Relaxed surfaces of TiCrC2 (P63/mmc)

Miller indices refer to the conventional cell with roughly a = 2.9 Å, c = 9.7 Å. A slab's termination, or an adsorbate's site, needn't be the most stable one. Unless it was free, the lattice is the bulk crystal's, which may come from another functional.

A (10-12) slab (40 C, 20 Cr and 20 Ti atoms), relaxed in PBEsol:
80
Lattice="5.829 0 0 0 10.8911 0 0 0 26.3308" pbc="T T F"
C 0.006 2.13 7.484
C 1.448 5.47 8.138
Cr 0.02 0.655 8.439
C 1.464 10.056 8.426
C 4.369 10.055 8.44
Cr 2.907 0.449 8.5
Ti 1.393 3.318 8.627
C 1.459 6.837 8.617
Ti 4.399 3.044 8.677
Ti 2.922 8.571 8.71
Ti 5.812 8.609 8.687
C 4.367 6.99 8.819
Cr 3.014 5.684 9.247
Cr 5.721 5.701 9.251
C 1.464 1.242 9.605
C 4.377 1.217 9.614
C 2.941 3.839 9.964
C 5.789 3.831 9.955
Cr 1.446 10.281 10.547
Cr 4.384 10.29 10.558
C 0.008 8.91 10.733
C 2.905 8.916 10.748
Ti 0.011 1.943 10.943
Ti 2.901 1.954 10.899
Ti 1.456 7.389 10.94
Ti 4.369 7.436 10.972
C 2.92 5.882 11.118
C 5.819 5.882 11.116
Cr 1.455 4.455 11.298
Cr 4.37 4.457 11.304
C 0 0.021 11.824
C 2.914 0.017 11.823
C 1.461 2.7 12.279
C 4.369 2.689 12.278
Cr 0.005 9.129 12.774
Cr 2.909 9.131 12.778
C 1.456 7.743 13
C 4.371 7.759 13.033
Ti 1.464 0.764 13.171
Ti 4.365 0.768 13.16
Ti 0 6.212 13.165
Ti 2.914 6.212 13.165
C 1.458 4.664 13.297
C 4.372 4.68 13.33
Cr 2.92 3.293 13.553
Cr 5.824 3.294 13.557
C 1.46 9.734 14.053
C 4.368 9.723 14.052
C 0 1.511 14.507
C 2.915 1.515 14.508
Cr 1.459 7.966 15.027
Cr 4.374 7.968 15.033
C 0.01 6.541 15.214
C 2.909 6.542 15.213
Ti 1.46 4.987 15.359
Ti 4.373 5.034 15.391
Ti 2.928 10.469 15.431
Ti 5.818 10.48 15.388
C 2.924 3.507 15.583
C 5.821 3.513 15.598
Cr 1.445 2.134 15.772
Cr 4.383 2.142 15.784
C 0.04 8.592 16.376
C 2.888 8.585 16.367
C 1.452 0.315 16.717
C 4.365 0.29 16.725
Cr 0.108 6.723 17.08
Cr 2.815 6.739 17.083
C 1.462 5.433 17.512
Ti 0.017 3.814 17.644
Ti 2.907 3.852 17.621
C 4.37 5.586 17.714
Ti 4.436 9.105 17.703
Ti 1.43 9.379 17.654
Cr 2.921 1.083 17.83
Cr 5.809 0.877 17.892
C 1.46 2.369 17.891
C 4.365 2.367 17.905
C 4.381 6.953 18.192
C 5.823 10.293 18.847
